Relaxed structures: P63/mmc WS2(0001) on P-3m1 Mg3Sb2(01-11)

13 cells of WS2(0001) on 3 of Mg3Sb2(01-11), with [5-4-10] along [1-213]; the film is strained by +2.8% and −3.2% in the plane and +0.8% along its normal. The learned potential PET-MAD placed the film on the substrate, for up to three pairs of terminations. DFT then relaxed up to 6 Å on each side of the interface, with the rest of the substrate held and the rest of the film rigid, and the same atoms of each slab alone.

The interface (63 Mg, 104 S, 42 Sb and 52 W atoms), relaxed in r2SCAN+rVV10:
261
Lattice="-2.2795 8.2143 0 -13.6772 0 0 0 0 64" pbc="T T F"
Sb -11.402 5.274 7.584
Sb -6.843 5.274 7.584
Sb -2.284 5.274 7.584
Mg -13.683 5.576 9.062
Mg -9.124 5.576 9.062
Mg -4.565 5.576 9.062
Mg -11.404 7.616 9.18
Mg -6.845 7.616 9.18
Mg -2.286 7.616 9.18
Mg -11.4 3.302 9.635
Mg -6.841 3.302 9.635
Mg -2.282 3.302 9.635
Sb -11.405 0.431 10.47
Sb -6.846 0.431 10.47
Sb -2.287 0.431 10.47
Sb -13.68 3.896 11.377
Sb -9.121 3.896 11.377
Sb -4.562 3.896 11.377
Mg -13.675 6.615 12.486
Mg -9.116 6.615 12.486
Mg -4.557 6.615 12.486
Mg -13.664 1.242 12.685
Mg -9.105 1.242 12.685
Mg -4.546 1.242 12.685
Mg -11.399 4.254 12.93
Mg -6.84 4.254 12.93
Mg -2.281 4.254 12.93
Sb -11.398 6.788 14.217
Sb -6.839 6.788 14.217
Sb -2.28 6.788 14.217
Sb -11.398 2.078 14.637
Sb -6.839 2.078 14.637
Sb -2.28 2.078 14.637
Mg -11.398 4.641 16.041
Mg -6.839 4.641 16.041
Mg -2.28 4.641 16.041
Mg -13.677 7.591 16.158
Mg -9.118 7.591 16.158
Mg -4.559 7.591 16.158
Mg -13.677 2.327 16.274
Mg -9.118 2.327 16.274
Mg -4.559 2.327 16.274
Sb -13.677 4.89 17.679
Sb -9.118 4.89 17.679
Sb -4.559 4.89 17.679
Sb -13.677 0.18 18.099
Sb -9.118 0.18 18.099
Sb -4.559 0.18 18.099
Mg -13.677 2.743 19.504
Mg -9.118 2.743 19.504
Mg -4.559 2.743 19.504
Mg -11.398 5.693 19.62
Mg -6.839 5.693 19.62
Mg -2.28 5.693 19.62
Mg -11.398 0.429 19.736
Mg -6.839 0.429 19.736
Mg -2.28 0.429 19.736
Sb -11.398 2.992 21.141
Sb -6.839 2.992 21.141
Sb -2.28 2.992 21.141
Sb -13.677 6.496 21.561
Sb -9.118 6.496 21.561
Sb -4.559 6.496 21.561
Mg -11.398 0.845 22.966
Mg -6.839 0.845 22.966
Mg -2.28 0.845 22.966
Mg -13.677 3.796 23.082
Mg -9.118 3.796 23.082
Mg -4.559 3.796 23.082
Mg -11.398 6.746 23.198
Mg -6.839 6.746 23.198
Mg -2.28 6.746 23.198
Sb -13.677 1.094 24.603
Sb -9.118 1.094 24.603
Sb -4.559 1.094 24.603
Sb -11.398 4.599 25.023
Sb -6.839 4.599 25.023
Sb -2.28 4.599 25.023
Mg -11.411 7.133 26.308
Mg -6.844 7.134 26.306
Mg -2.295 7.132 26.308
Mg -11.377 1.901 26.539
Mg -6.85 1.917 26.568
Mg -2.255 1.91 26.584
Mg -13.686 4.76 26.747
Mg -9.118 4.758 26.742
Mg -4.561 4.74 26.764
Sb -13.692 7.479 27.849
Sb -9.132 7.476 27.841
Sb -4.573 7.458 27.855
Sb -9.108 2.73 28.754
Sb -4.553 2.749 28.817
Sb -13.734 2.751 28.773
Mg -11.405 8.075 29.576
Mg -6.857 8.099 29.562
Mg -2.292 8.113 29.564
Mg -11.419 3.726 30.026
Mg -6.847 3.729 30.128
Mg -9.131 5.759 30.118
Mg -2.298 3.745 30.189
Mg -13.701 5.791 30.157
Mg -4.572 5.807 30.189
Sb -11.403 6.069 31.57
Sb -6.878 6.125 31.579
Sb -2.284 6.176 31.615
S -6.076 0.401 34.684
S -11.511 1.034 34.682
S -3.272 1.667 34.684
S -8.708 2.299 34.683
S -14.144 2.928 34.681
S -5.9 3.561 34.686
S -11.335 4.188 34.695
S -3.103 4.814 34.705
S -8.538 5.455 34.696
S -13.956 6.087 34.687
S -5.711 6.724 34.705
S -11.16 7.364 34.704
S -2.923 7.987 34.692
W -14.785 7.753 36.249
W -4.264 0.172 36.255
W -9.704 0.808 36.26
W -1.464 1.437 36.257
W -6.9 2.069 36.253
W -12.335 2.699 36.256
W -4.094 3.328 36.266
W -9.528 3.963 36.262
W -1.285 4.596 36.251
W -6.722 5.23 36.253
W -12.152 5.859 36.257
W -3.91 6.489 36.265
W -9.351 7.124 36.257
S -6.076 0.403 37.819
S -11.516 1.031 37.818
S -3.271 1.661 37.823
S -8.705 2.298 37.822
S -14.144 2.931 37.818
S -5.907 3.562 37.82
S -11.339 4.19 37.824
S -3.09 4.82 37.828
S -8.529 5.457 37.824
S -13.965 6.087 37.818
S -5.725 6.718 37.825
S -11.161 7.353 37.825
S -2.914 7.986 37.822
S -4.249 0.147 40.946
S -9.684 0.779 40.946
S -1.443 1.411 40.946
S -6.879 2.043 40.946
S -12.315 2.675 40.946
S -4.073 3.307 40.946
S -9.509 3.938 40.946
S -1.268 4.57 40.946
S -6.704 5.202 40.946
S -12.139 5.834 40.946
S -3.898 6.466 40.946
S -9.334 7.098 40.946
S -14.77 7.73 40.946
W -6.059 0.373 42.511
W -11.495 1.005 42.511
W -3.253 1.637 42.511
W -8.689 2.269 42.511
W -14.125 2.901 42.511
W -5.883 3.533 42.511
W -11.319 4.165 42.511
W -3.078 4.797 42.511
W -8.514 5.428 42.511
W -13.95 6.06 42.511
W -5.708 6.692 42.511
W -11.144 7.324 42.511
W -2.903 7.956 42.511
S -4.249 0.149 44.076
S -9.685 0.781 44.076
S -1.443 1.412 44.076
S -6.879 2.044 44.076
S -12.315 2.676 44.076
S -4.074 3.308 44.076
S -9.509 3.94 44.076
S -1.268 4.572 44.076
S -6.704 5.204 44.076
S -12.14 5.835 44.076
S -3.898 6.467 44.076
S -9.334 7.099 44.076
S -14.77 7.731 44.076
S -6.064 0.372 47.205
S -11.5 1.004 47.205
S -3.258 1.636 47.205
S -8.694 2.268 47.205
S -14.13 2.9 47.205
S -5.889 3.532 47.205
S -11.324 4.164 47.205
S -3.083 4.795 47.205
S -8.519 5.427 47.205
S -13.955 6.059 47.205
S -5.713 6.691 47.205
S -11.149 7.323 47.205
S -2.908 7.955 47.205
W -4.253 0.146 48.769
W -9.689 0.778 48.769
W -1.448 1.41 48.769
W -6.884 2.042 48.769
W -12.319 2.674 48.769
W -4.078 3.305 48.769
W -9.514 3.937 48.769
W -1.272 4.569 48.769
W -6.708 5.201 48.769
W -12.144 5.833 48.769
W -3.903 6.465 48.769
W -9.338 7.097 48.769
W -14.774 7.729 48.769
S -6.063 0.371 50.334
S -11.499 1.003 50.334
S -3.257 1.635 50.334
S -8.693 2.267 50.334
S -14.129 2.898 50.334
S -5.888 3.53 50.334
S -11.324 4.162 50.334
S -3.082 4.794 50.334
S -8.518 5.426 50.334
S -13.954 6.058 50.334
S -5.712 6.69 50.334
S -11.148 7.322 50.334
S -2.907 7.953 50.334
S -4.264 0.122 53.392
S -9.7 0.754 53.392
S -1.458 1.386 53.392
S -6.894 2.018 53.392
S -12.33 2.649 53.392
S -4.089 3.281 53.392
S -9.524 3.913 53.392
S -1.283 4.545 53.392
S -6.719 5.177 53.392
S -12.155 5.809 53.392
S -3.913 6.441 53.392
S -9.349 7.072 53.392
S -14.785 7.704 53.392
W -6.074 0.349 54.957
W -11.51 0.981 54.957
W -3.269 1.613 54.957
W -8.705 2.244 54.957
W -14.14 2.876 54.957
W -5.899 3.508 54.957
W -11.335 4.14 54.957
W -3.094 4.772 54.957
W -8.529 5.404 54.957
W -13.965 6.035 54.957
W -5.724 6.667 54.957
W -11.159 7.299 54.957
W -2.918 7.931 54.957
S -4.263 0.125 56.522
S -9.698 0.757 56.522
S -1.457 1.389 56.522
S -6.893 2.021 56.522
S -12.329 2.652 56.522
S -4.087 3.284 56.522
S -9.523 3.916 56.522
S -1.282 4.548 56.522
S -6.717 5.18 56.522
S -12.153 5.812 56.522
S -3.912 6.444 56.522
S -9.348 7.076 56.522
S -14.784 7.707 56.522

The strained slab of P63/mmc WS2(0001) alone (104 S and 52 W atoms), relaxed in r2SCAN+rVV10:
156
Lattice="-2.2795 8.2143 0 -13.6772 0 0 0 0 35.84" pbc="T T F"
S -6.085 0.393 7.041
S -11.52 1.025 7.041
S -3.28 1.657 7.042
S -8.715 2.288 7.041
S -14.151 2.92 7.041
S -5.909 3.552 7.041
S -11.346 4.183 7.04
S -3.104 4.816 7.041
S -8.541 5.447 7.041
S -13.976 6.08 7.041
S -5.734 6.711 7.041
S -11.17 7.343 7.041
S -2.929 7.976 7.041
W -4.276 0.168 8.606
W -9.712 0.8 8.607
W -1.47 1.432 8.607
W -6.907 2.064 8.607
W -12.342 2.696 8.607
W -4.101 3.328 8.607
W -9.537 3.959 8.607
W -1.295 4.591 8.607
W -6.731 5.223 8.606
W -12.167 5.855 8.606
W -3.925 6.487 8.606
W -9.361 7.119 8.607
W -14.797 7.75 8.606
S -6.086 0.397 10.171
S -11.523 1.029 10.171
S -3.281 1.661 10.171
S -8.716 2.292 10.171
S -14.153 2.925 10.171
S -5.912 3.556 10.17
S -11.348 4.189 10.171
S -3.106 4.82 10.171
S -8.541 5.452 10.171
S -13.977 6.084 10.171
S -5.736 6.715 10.17
S -11.172 7.348 10.171
S -2.93 7.98 10.171
S -4.297 0.136 13.224
S -9.733 0.767 13.224
S -1.492 1.399 13.224
S -6.928 2.031 13.224
S -12.363 2.663 13.224
S -4.122 3.295 13.224
S -9.558 3.927 13.224
S -1.316 4.559 13.224
S -6.752 5.191 13.224
S -12.188 5.822 13.224
S -3.947 6.454 13.224
S -9.382 7.086 13.224
S -14.818 7.718 13.224
W -6.108 0.362 14.789
W -11.543 0.994 14.789
W -3.302 1.626 14.789
W -8.738 2.258 14.789
W -14.174 2.889 14.789
W -5.932 3.521 14.789
W -11.368 4.153 14.789
W -3.127 4.785 14.789
W -8.562 5.417 14.789
W -13.998 6.049 14.789
W -5.757 6.681 14.789
W -11.193 7.312 14.789
W -2.951 7.944 14.789
S -4.298 0.137 16.354
S -9.733 0.769 16.354
S -1.492 1.401 16.354
S -6.928 2.033 16.354
S -12.364 2.665 16.354
S -4.122 3.296 16.354
S -9.558 3.928 16.354
S -1.317 4.56 16.354
S -6.752 5.192 16.354
S -12.188 5.824 16.354
S -3.947 6.456 16.354
S -9.383 7.088 16.354
S -14.818 7.72 16.354
S -6.113 0.361 19.483
S -11.548 0.993 19.483
S -3.307 1.625 19.483
S -8.743 2.257 19.483
S -14.179 2.888 19.483
S -5.937 3.52 19.483
S -11.373 4.152 19.483
S -3.132 4.784 19.483
S -8.567 5.416 19.483
S -14.003 6.048 19.483
S -5.762 6.68 19.483
S -11.198 7.311 19.483
S -2.956 7.943 19.483
W -4.302 0.135 21.047
W -9.738 0.766 21.047
W -1.496 1.398 21.047
W -6.932 2.03 21.047
W -12.368 2.662 21.047
W -4.127 3.294 21.047
W -9.563 3.926 21.047
W -1.321 4.558 21.047
W -6.757 5.189 21.047
W -12.193 5.821 21.047
W -3.951 6.453 21.047
W -9.387 7.085 21.047
W -14.823 7.717 21.047
S -6.112 0.359 22.612
S -11.547 0.991 22.612
S -3.306 1.623 22.612
S -8.742 2.255 22.612
S -14.178 2.887 22.612
S -5.936 3.519 22.612
S -11.372 4.151 22.612
S -3.131 4.783 22.612
S -8.567 5.414 22.612
S -14.002 6.046 22.612
S -5.761 6.678 22.612
S -11.197 7.31 22.612
S -2.955 7.942 22.612
S -4.313 0.11 25.67
S -9.748 0.742 25.67
S -1.507 1.374 25.67
S -6.943 2.006 25.67
S -12.379 2.638 25.67
S -4.137 3.27 25.67
S -9.573 3.902 25.67
S -1.332 4.534 25.67
S -6.768 5.165 25.67
S -12.203 5.797 25.67
S -3.962 6.429 25.67
S -9.398 7.061 25.67
S -14.834 7.693 25.67
W -6.123 0.337 27.235
W -11.559 0.969 27.235
W -3.318 1.601 27.235
W -8.753 2.233 27.235
W -14.189 2.865 27.235
W -5.948 3.497 27.235
W -11.384 4.128 27.235
W -3.142 4.76 27.235
W -8.578 5.392 27.235
W -14.014 6.024 27.235
W -5.772 6.656 27.235
W -11.208 7.288 27.235
W -2.967 7.92 27.235
S -4.311 0.113 28.8
S -9.747 0.745 28.8
S -1.506 1.377 28.8
S -6.942 2.009 28.8
S -12.377 2.641 28.8
S -4.136 3.273 28.8
S -9.572 3.905 28.8
S -1.33 4.537 28.8
S -6.766 5.168 28.8
S -12.202 5.8 28.8
S -3.961 6.432 28.8
S -9.396 7.064 28.8
S -14.832 7.696 28.8
